Relaxed structures from a DFT study of these cases:
- GeCl4 adsorbed on bare Ge(100), with buckled dimers (p(2×2))
- the reaction GeCl4 → GeCl3* + Cl* on bare Ge(100), with buckled dimers (p(2×2))

They can include metastable forms and reference structures, such as a clean host or a free molecule. Learned potentials proposed many of the starting structures, and made any amorphous part.

A slab (Cl4Ge57H16), relaxed in r2SCAN+rVV10 with the first 32 atoms held:
77
Lattice="11.3135 0 0 0 11.3135 0 0 0 27.5" pbc="T T F"
H 3.683 0.842 6.007
H 9.322 0.855 6
H 4.815 1.974 6.007
H 10.459 1.992 6
H 0.855 3.665 6
H 6.498 3.683 6.007
H 1.992 4.802 6
H 7.63 4.815 6.007
H 3.665 6.511 6
H 9.34 6.498 6.007
H 4.802 7.648 6
H 10.472 7.63 6.007
H 0.842 9.34 6.007
H 6.511 9.322 6
H 1.974 10.472 6.007
H 7.648 10.459 6
Ge 2.828 0 6.938
Ge 8.485 0 6.938
Ge 0 2.828 6.938
Ge 5.657 2.828 6.938
Ge 2.828 5.657 6.938
Ge 8.485 5.657 6.938
Ge 0 8.485 6.938
Ge 5.657 8.485 6.938
Ge 1.414 1.414 8.352
Ge 7.071 1.414 8.352
Ge 4.243 4.243 8.352
Ge 9.899 4.243 8.352
Ge 1.414 7.071 8.352
Ge 7.071 7.071 8.352
Ge 4.243 9.899 8.352
Ge 9.899 9.899 8.352
Ge 11.305 0.007 9.759
Ge 8.533 2.783 9.757
Ge 2.781 2.875 9.759
Ge 0.005 5.651 9.76
Ge 5.65 5.664 9.76
Ge 2.877 8.44 9.757
Ge 8.438 8.532 9.762
Ge 5.664 11.302 9.757
Ge 4.211 1.426 11.072
Ge 7.093 4.213 11.077
Ge 9.868 7.09 11.084
Ge 1.434 9.87 11.075
Ge 9.923 1.394 11.261
Ge 1.391 4.27 11.261
Ge 4.271 7.054 11.261
Ge 7.047 9.926 11.264
Ge 5.653 2.811 12.448
Ge 8.472 5.657 12.474
Ge 0.001 8.479 12.463
Ge 2.815 11.311 12.466
Ge 8.483 0.009 12.718
Ge 11.31 2.836 12.719
Ge 2.834 5.663 12.712
Ge 5.655 8.494 12.728
Ge 4.235 4.092 14.014
Ge 9.882 9.763 14.043
Ge 1.574 1.471 14.059
Ge 7.104 1.576 14.063
Ge 9.742 4.213 14.063
Ge 7.234 7.124 14.066
Ge 1.459 7.226 14.058
Ge 4.084 9.879 14.06
Ge 4.961 0.708 14.839
Ge 10.633 6.35 14.823
Ge 0.7 10.645 14.832
Ge 6.353 4.987 14.853
Ge 3.287 2.419 15.657
Ge 8.044 3.275 15.693
Ge 8.966 8.052 15.658
Ge 2.377 8.945 15.667
Cl 4.491 5.997 17.22
Cl 5.822 9.208 17.366
Ge 5.533 7.405 18.438
Cl 7.396 6.554 18.954
Cl 4.392 7.789 20.172

A slab (Cl4Ge57H16), relaxed in r2SCAN+rVV10 with the first 32 atoms held:
77
Lattice="11.3135 0 0 0 11.3135 0 0 0 27.5" pbc="T T F"
H 3.683 0.842 6.007
H 9.322 0.855 6
H 4.815 1.974 6.007
H 10.459 1.992 6
H 0.855 3.665 6
H 6.498 3.683 6.007
H 1.992 4.802 6
H 7.63 4.815 6.007
H 3.665 6.511 6
H 9.34 6.498 6.007
H 4.802 7.648 6
H 10.472 7.63 6.007
H 0.842 9.34 6.007
H 6.511 9.322 6
H 1.974 10.472 6.007
H 7.648 10.459 6
Ge 2.828 0 6.938
Ge 8.485 0 6.938
Ge 0 2.828 6.938
Ge 5.657 2.828 6.938
Ge 2.828 5.657 6.938
Ge 8.485 5.657 6.938
Ge 0 8.485 6.938
Ge 5.657 8.485 6.938
Ge 1.414 1.414 8.352
Ge 7.071 1.414 8.352
Ge 4.243 4.243 8.352
Ge 9.899 4.243 8.352
Ge 1.414 7.071 8.352
Ge 7.071 7.071 8.352
Ge 4.243 9.899 8.352
Ge 9.899 9.899 8.352
Ge 11.303 0.021 9.761
Ge 8.513 2.793 9.757
Ge 2.79 2.863 9.758
Ge 0.01 5.653 9.76
Ge 5.641 5.665 9.757
Ge 2.865 8.457 9.757
Ge 8.45 8.52 9.766
Ge 5.678 11.288 9.759
Ge 4.246 1.429 11.071
Ge 7.103 4.249 11.088
Ge 9.887 7.09 11.096
Ge 1.428 9.89 11.094
Ge 9.9 1.395 11.248
Ge 1.389 4.247 11.25
Ge 4.259 7.067 11.241
Ge 7.054 9.905 11.272
Ge 2.856 0.016 12.478
Ge 5.651 2.833 12.45
Ge 8.494 5.662 12.472
Ge 0.015 8.495 12.484
Ge 11.241 2.868 12.701
Ge 2.793 5.693 12.672
Ge 5.687 8.438 12.73
Ge 8.494 11.303 12.726
Ge 1.377 1.333 13.996
Ge 7.14 1.603 14.046
Ge 4.323 4.254 13.951
Ge 1.374 7.188 14.031
Ge 9.709 4.249 14.06
Ge 7.25 7.048 14.053
Ge 9.798 9.68 14.092
Ge 4.079 9.794 14.054
Ge 5.123 0.523 14.869
Ge 0.633 10.487 14.897
Ge 3.344 2.316 15.072
Ge 10.685 6.248 15.123
Ge 6.313 5.054 15.164
Ge 8.076 3.251 15.722
Ge 8.88 8.003 15.739
Ge 2.394 8.82 15.653
Ge 2.787 5.677 17.029
Cl 2.957 2.94 17.223
Cl 0.151 5.531 17.179
Cl 5.542 5.778 17.179
Cl 2.815 5.952 19.182

A slab (Cl4Ge57H16), relaxed in r2SCAN+rVV10 with the first 32 atoms held:
77
Lattice="11.3135 0 0 0 11.3135 0 0 0 27.5" pbc="T T F"
H 3.683 0.842 6.007
H 9.322 0.855 6
H 4.815 1.974 6.007
H 10.459 1.992 6
H 0.855 3.665 6
H 6.498 3.683 6.007
H 1.992 4.802 6
H 7.63 4.815 6.007
H 3.665 6.511 6
H 9.34 6.498 6.007
H 4.802 7.648 6
H 10.472 7.63 6.007
H 0.842 9.34 6.007
H 6.511 9.322 6
H 1.974 10.472 6.007
H 7.648 10.459 6
Ge 2.828 0 6.938
Ge 8.485 0 6.938
Ge 0 2.828 6.938
Ge 5.657 2.828 6.938
Ge 2.828 5.657 6.938
Ge 8.485 5.657 6.938
Ge 0 8.485 6.938
Ge 5.657 8.485 6.938
Ge 1.414 1.414 8.352
Ge 7.071 1.414 8.352
Ge 4.243 4.243 8.352
Ge 9.899 4.243 8.352
Ge 1.414 7.071 8.352
Ge 7.071 7.071 8.352
Ge 4.243 9.899 8.352
Ge 9.899 9.899 8.352
Ge 11.307 0.005 9.759
Ge 8.531 2.782 9.757
Ge 2.783 2.877 9.756
Ge 0.007 5.652 9.759
Ge 5.649 5.664 9.761
Ge 2.877 8.437 9.76
Ge 8.436 8.531 9.757
Ge 5.662 11.307 9.759
Ge 4.216 1.441 11.077
Ge 7.095 4.216 11.079
Ge 9.873 7.097 11.076
Ge 1.441 9.874 11.079
Ge 9.923 1.39 11.258
Ge 1.399 4.274 11.257
Ge 4.267 7.047 11.267
Ge 7.039 9.916 11.258
Ge 2.826 0.006 12.466
Ge 5.653 2.83 12.467
Ge 8.481 5.66 12.464
Ge 11.309 8.488 12.465
Ge 0.005 2.838 12.7
Ge 2.833 5.66 12.73
Ge 5.654 8.482 12.731
Ge 8.475 11.308 12.703
Ge 1.563 1.466 14.045
Ge 7.106 1.556 14.044
Ge 9.76 4.21 14.039
Ge 9.846 9.749 14.045
Ge 4.216 4.088 14.068
Ge 7.224 7.096 14.066
Ge 1.445 7.23 14.061
Ge 4.084 9.872 14.062
Ge 4.968 0.692 14.84
Ge 10.626 6.347 14.834
Ge 0.66 10.652 14.798
Ge 6.364 4.949 14.865
Ge 8.077 3.241 15.647
Ge 2.336 8.979 15.647
Ge 3.27 2.382 15.67
Ge 8.935 8.037 15.668
Cl 3.098 5.924 17.479
Cl 5.465 8.51 17.466
Cl 6.394 5.274 18.101
Ge 4.844 6.707 18.384
Cl 4.511 7.024 20.446

A slab (Cl4Ge57H16), relaxed in r2SCAN+rVV10 with the first 32 atoms held:
77
Lattice="11.3135 0 0 0 11.3135 0 0 0 27.5" pbc="T T F"
H 3.683 0.842 6.007
H 9.322 0.855 6
H 4.815 1.974 6.007
H 10.459 1.992 6
H 0.855 3.665 6
H 6.498 3.683 6.007
H 1.992 4.802 6
H 7.63 4.815 6.007
H 3.665 6.511 6
H 9.34 6.498 6.007
H 4.802 7.648 6
H 10.472 7.63 6.007
H 0.842 9.34 6.007
H 6.511 9.322 6
H 1.974 10.472 6.007
H 7.648 10.459 6
Ge 2.828 0 6.938
Ge 8.485 0 6.938
Ge 0 2.828 6.938
Ge 5.657 2.828 6.938
Ge 2.828 5.657 6.938
Ge 8.485 5.657 6.938
Ge 0 8.485 6.938
Ge 5.657 8.485 6.938
Ge 1.414 1.414 8.352
Ge 7.071 1.414 8.352
Ge 4.243 4.243 8.352
Ge 9.899 4.243 8.352
Ge 1.414 7.071 8.352
Ge 7.071 7.071 8.352
Ge 4.243 9.899 8.352
Ge 9.899 9.899 8.352
Ge 11.297 0.008 9.764
Ge 2.818 2.848 9.764
Ge 8.495 2.809 9.765
Ge 0.016 5.649 9.764
Ge 5.628 5.685 9.77
Ge 2.86 8.453 9.77
Ge 8.453 8.518 9.77
Ge 5.685 11.285 9.769
Ge 4.26 1.414 11.094
Ge 7.053 4.242 11.094
Ge 9.896 7.09 11.094
Ge 1.417 9.88 11.093
Ge 9.872 1.384 11.234
Ge 1.441 4.273 11.234
Ge 4.258 7.083 11.281
Ge 7.056 9.888 11.281
Ge 8.449 5.692 12.444
Ge 2.864 11.278 12.444
Ge 5.657 2.828 12.493
Ge -0.001 8.486 12.49
Ge 0 2.829 12.635
Ge 2.841 5.668 12.769
Ge 5.656 8.485 12.832
Ge 8.472 11.302 12.769
Ge 1.482 1.349 13.901
Ge 9.833 4.31 13.901
Ge 6.898 1.393 14.065
Ge 4.415 4.263 14.064
Ge 7.158 6.971 14.107
Ge 1.443 7.253 14.059
Ge 9.87 9.718 14.06
Ge 4.161 10.006 14.108
Ge 3.461 2.193 15.095
Ge 7.854 3.462 15.092
Ge 10.689 6.291 15.077
Ge 0.625 10.681 15.076
Ge 5.207 0.41 15.683
Ge 6.11 5.247 15.678
Ge 8.893 8.023 15.672
Ge 2.421 8.95 15.666
Cl 11.26 0.401 17.138
Cl 0.059 5.253 17.135
Cl 2.455 2.829 17.173
Cl 8.863 2.826 17.171
Ge -0.001 2.828 17.846

A slab (Cl4Ge57H16), relaxed in r2SCAN+rVV10 with the first 32 atoms held:
77
Lattice="11.3135 0 0 0 11.3135 0 0 0 27.5" pbc="T T F"
H 3.683 0.842 6.007
H 9.322 0.855 6
H 4.815 1.974 6.007
H 10.459 1.992 6
H 0.855 3.665 6
H 6.498 3.683 6.007
H 1.992 4.802 6
H 7.63 4.815 6.007
H 3.665 6.511 6
H 9.34 6.498 6.007
H 4.802 7.648 6
H 10.472 7.63 6.007
H 0.842 9.34 6.007
H 6.511 9.322 6
H 1.974 10.472 6.007
H 7.648 10.459 6
Ge 2.828 0 6.938
Ge 8.485 0 6.938
Ge 0 2.828 6.938
Ge 5.657 2.828 6.938
Ge 2.828 5.657 6.938
Ge 8.485 5.657 6.938
Ge 0 8.485 6.938
Ge 5.657 8.485 6.938
Ge 1.414 1.414 8.352
Ge 7.071 1.414 8.352
Ge 4.243 4.243 8.352
Ge 9.899 4.243 8.352
Ge 1.414 7.071 8.352
Ge 7.071 7.071 8.352
Ge 4.243 9.899 8.352
Ge 9.899 9.899 8.352
Ge 11.305 0.008 9.761
Ge 8.531 2.783 9.758
Ge 2.782 2.875 9.759
Ge 0.01 5.649 9.758
Ge 5.648 5.665 9.761
Ge 2.874 8.44 9.758
Ge 8.439 8.532 9.759
Ge 5.665 11.304 9.758
Ge 4.217 1.433 11.075
Ge 7.094 4.217 11.077
Ge 9.879 7.094 11.075
Ge 1.438 9.875 11.08
Ge 9.921 1.394 11.262
Ge 1.391 4.266 11.262
Ge 4.263 7.051 11.263
Ge 7.048 9.924 11.263
Ge 2.826 0.001 12.467
Ge 5.648 2.827 12.458
Ge 8.483 5.663 12.455
Ge 11.311 8.486 12.467
Ge 8.482 0.006 12.721
Ge 11.309 2.833 12.72
Ge 2.825 5.66 12.719
Ge 5.654 8.49 12.719
Ge 4.213 4.085 14.038
Ge 7.228 7.101 14.036
Ge 1.565 1.45 14.057
Ge 7.098 1.576 14.057
Ge 9.741 4.221 14.054
Ge 1.444 7.225 14.063
Ge 9.864 9.75 14.058
Ge 4.092 9.876 14.061
Ge 4.961 0.706 14.842
Ge 10.613 6.358 14.841
Ge 0.692 10.623 14.841
Ge 6.334 4.98 14.862
Ge 3.268 2.4 15.666
Ge 8.051 3.268 15.679
Ge 8.914 8.046 15.665
Ge 2.385 8.933 15.667
Cl 5.118 6.204 17.36
Cl 5.722 3.136 18.823
Cl 8.19 5.593 18.813
Ge 6.122 5.203 18.962
Cl 5.374 5.964 20.785

A slab (Cl4Ge57H16), relaxed in r2SCAN+rVV10 with the first 32 atoms held:
77
Lattice="11.3135 0 0 0 11.3135 0 0 0 27.5" pbc="T T F"
H 3.683 0.842 6.007
H 9.322 0.855 6
H 4.815 1.974 6.007
H 10.459 1.992 6
H 0.855 3.665 6
H 6.498 3.683 6.007
H 1.992 4.802 6
H 7.63 4.815 6.007
H 3.665 6.511 6
H 9.34 6.498 6.007
H 4.802 7.648 6
H 10.472 7.63 6.007
H 0.842 9.34 6.007
H 6.511 9.322 6
H 1.974 10.472 6.007
H 7.648 10.459 6
Ge 2.828 0 6.938
Ge 8.485 0 6.938
Ge 0 2.828 6.938
Ge 5.657 2.828 6.938
Ge 2.828 5.657 6.938
Ge 8.485 5.657 6.938
Ge 0 8.485 6.938
Ge 5.657 8.485 6.938
Ge 1.414 1.414 8.352
Ge 7.071 1.414 8.352
Ge 4.243 4.243 8.352
Ge 9.899 4.243 8.352
Ge 1.414 7.071 8.352
Ge 7.071 7.071 8.352
Ge 4.243 9.899 8.352
Ge 9.899 9.899 8.352
Ge 11.279 0.02 9.754
Ge 8.522 2.787 9.769
Ge 2.79 2.877 9.751
Ge 0.013 5.646 9.755
Ge 5.657 5.649 9.769
Ge 2.861 8.451 9.759
Ge 8.46 8.521 9.761
Ge 5.672 11.303 9.755
Ge 4.24 1.454 11.06
Ge 7.091 4.204 11.125
Ge 9.899 7.083 11.091
Ge 1.404 9.89 11.062
Ge 4.257 7.046 11.244
Ge 7.074 9.924 11.248
Ge 9.902 1.396 11.282
Ge 1.387 4.258 11.254
Ge 2.767 0.075 12.374
Ge 5.663 2.791 12.522
Ge 8.489 5.674 12.485
Ge 11.304 8.504 12.477
Ge 0 2.835 12.726
Ge 2.863 5.616 12.707
Ge 5.691 8.458 12.668
Ge 8.475 11.302 12.758
Ge 4.162 10.005 13.806
Ge 1.592 1.465 14.028
Ge 1.366 7.09 14.031
Ge 7.082 1.535 14.133
Ge 4.201 4.056 14.092
Ge 9.728 4.192 14.078
Ge 7.215 7.095 14.077
Ge 9.876 9.721 14.063
Ge 6.336 4.95 14.853
Ge 10.514 6.345 14.911
Ge 4.939 0.658 15.043
Ge 2.265 9.133 15.075
Ge 0.456 10.891 15.129
Ge 3.19 2.413 15.741
Ge 8.032 3.266 15.707
Ge 8.872 8.091 15.716
Cl 4.865 7.233 17.15
Ge 3.526 8.947 17.183
Cl 0.095 11.311 17.247
Cl 5.057 10.667 17.287
Cl 2.724 9.011 19.163

A slab (Ge56H16), relaxed in r2SCAN+rVV10 with the first 32 atoms held:
72
Lattice="11.3135 0 0 0 11.3135 0 0 0 27.5" pbc="T T F"
H 3.683 0.842 6.007
H 9.322 0.855 6
H 4.815 1.974 6.007
H 10.459 1.992 6
H 0.855 3.665 6
H 6.498 3.683 6.007
H 1.992 4.802 6
H 7.63 4.815 6.007
H 3.665 6.511 6
H 9.34 6.498 6.007
H 4.802 7.648 6
H 10.472 7.63 6.007
H 0.842 9.34 6.007
H 6.511 9.322 6
H 1.974 10.472 6.007
H 7.648 10.459 6
Ge 2.828 0 6.938
Ge 8.485 0 6.938
Ge 0 2.828 6.938
Ge 5.657 2.828 6.938
Ge 2.828 5.657 6.938
Ge 8.485 5.657 6.938
Ge 0 8.485 6.938
Ge 5.657 8.485 6.938
Ge 1.414 1.414 8.352
Ge 7.071 1.414 8.352
Ge 4.243 4.243 8.352
Ge 9.899 4.243 8.352
Ge 1.414 7.071 8.352
Ge 7.071 7.071 8.352
Ge 4.243 9.899 8.352
Ge 9.899 9.899 8.352
Ge 11.284 0.033 9.76
Ge 8.521 2.796 9.76
Ge 2.794 2.86 9.762
Ge 0.028 5.625 9.762
Ge 5.638 5.669 9.759
Ge 2.843 8.463 9.759
Ge 8.468 8.509 9.758
Ge 5.678 11.3 9.758
Ge 4.228 1.413 11.084
Ge 7.077 4.228 11.085
Ge 9.895 7.058 11.084
Ge 1.402 9.903 11.084
Ge 4.228 7.054 11.243
Ge 7.088 9.919 11.243
Ge 9.921 1.434 11.279
Ge 1.396 4.226 11.281
Ge 2.772 0.043 12.464
Ge 5.65 2.822 12.477
Ge 8.528 5.6 12.465
Ge 11.306 8.478 12.476
Ge 8.492 0.007 12.721
Ge 2.826 5.656 12.721
Ge 5.658 8.487 12.651
Ge 0.002 2.831 12.792
Ge 7.123 7.037 14.022
Ge 4.21 9.953 14.023
Ge 1.502 1.34 14.102
Ge 7.134 1.583 14.074
Ge 4.199 4.089 14.07
Ge 9.824 4.329 14.104
Ge 1.26 7.03 14.068
Ge 10.067 9.963 14.073
Ge 4.955 0.808 14.848
Ge 6.38 4.872 14.849
Ge 9.294 7.781 14.843
Ge 2.043 9.213 14.846
Ge 3.201 2.399 15.648
Ge 10.886 6.03 15.644
Ge 0.443 10.958 15.649
Ge 8.128 3.273 15.65

A slab (Cl4Ge57H16), relaxed in r2SCAN+rVV10 with the first 32 atoms held:
77
Lattice="11.3135 0 0 0 11.3135 0 0 0 27.5" pbc="T T F"
H 3.683 0.842 6.007
H 9.322 0.855 6
H 4.815 1.974 6.007
H 10.459 1.992 6
H 0.855 3.665 6
H 6.498 3.683 6.007
H 1.992 4.802 6
H 7.63 4.815 6.007
H 3.665 6.511 6
H 9.34 6.498 6.007
H 4.802 7.648 6
H 10.472 7.63 6.007
H 0.842 9.34 6.007
H 6.511 9.322 6
H 1.974 10.472 6.007
H 7.648 10.459 6
Ge 2.828 0 6.938
Ge 8.485 0 6.938
Ge 0 2.828 6.938
Ge 5.657 2.828 6.938
Ge 2.828 5.657 6.938
Ge 8.485 5.657 6.938
Ge 0 8.485 6.938
Ge 5.657 8.485 6.938
Ge 1.414 1.414 8.352
Ge 7.071 1.414 8.352
Ge 4.243 4.243 8.352
Ge 9.899 4.243 8.352
Ge 1.414 7.071 8.352
Ge 7.071 7.071 8.352
Ge 4.243 9.899 8.352
Ge 9.899 9.899 8.352
Ge 5.677 -0.001 9.768
Ge 11.291 0.025 9.765
Ge 8.517 2.793 9.76
Ge 2.806 2.869 9.77
Ge 0.024 5.625 9.757
Ge 5.628 5.68 9.762
Ge 2.847 8.463 9.755
Ge 8.465 8.497 9.753
Ge 4.221 1.42 11.118
Ge 7.085 4.249 11.076
Ge 9.937 7.094 11.086
Ge 1.425 9.905 11.08
Ge 7.072 9.898 11.222
Ge 9.904 1.42 11.27
Ge 1.395 4.231 11.265
Ge 4.212 7.049 11.251
Ge 8.501 5.656 12.447
Ge 2.778 0.034 12.48
Ge 5.695 2.883 12.529
Ge 0.02 8.501 12.465
Ge 2.766 5.683 12.738
Ge 5.625 8.506 12.651
Ge 8.528 11.237 12.691
Ge 0.04 2.779 12.759
Ge 6.998 1.345 14.02
Ge 10.01 4.432 14.041
Ge 7.119 7.052 13.958
Ge 4.121 9.941 13.978
Ge 10.079 9.879 14.039
Ge 1.43 1.24 14.118
Ge 4.022 4.009 14.079
Ge 1.224 7.089 14.067
Ge 7.95 3.408 14.824
Ge 6.098 5.028 14.835
Ge 4.915 0.628 15.159
Ge 9.136 7.87 15.16
Ge 2.119 9.114 15.159
Ge 3.088 2.351 15.696
Ge 10.91 6.077 15.714
Ge 0.355 10.903 15.72
Ge 5.571 8.648 17.048
Cl 2.936 8.475 17.218
Cl 8.379 8.617 17.16
Cl 5.603 11.138 17.257
Cl 5.648 8.308 19.199
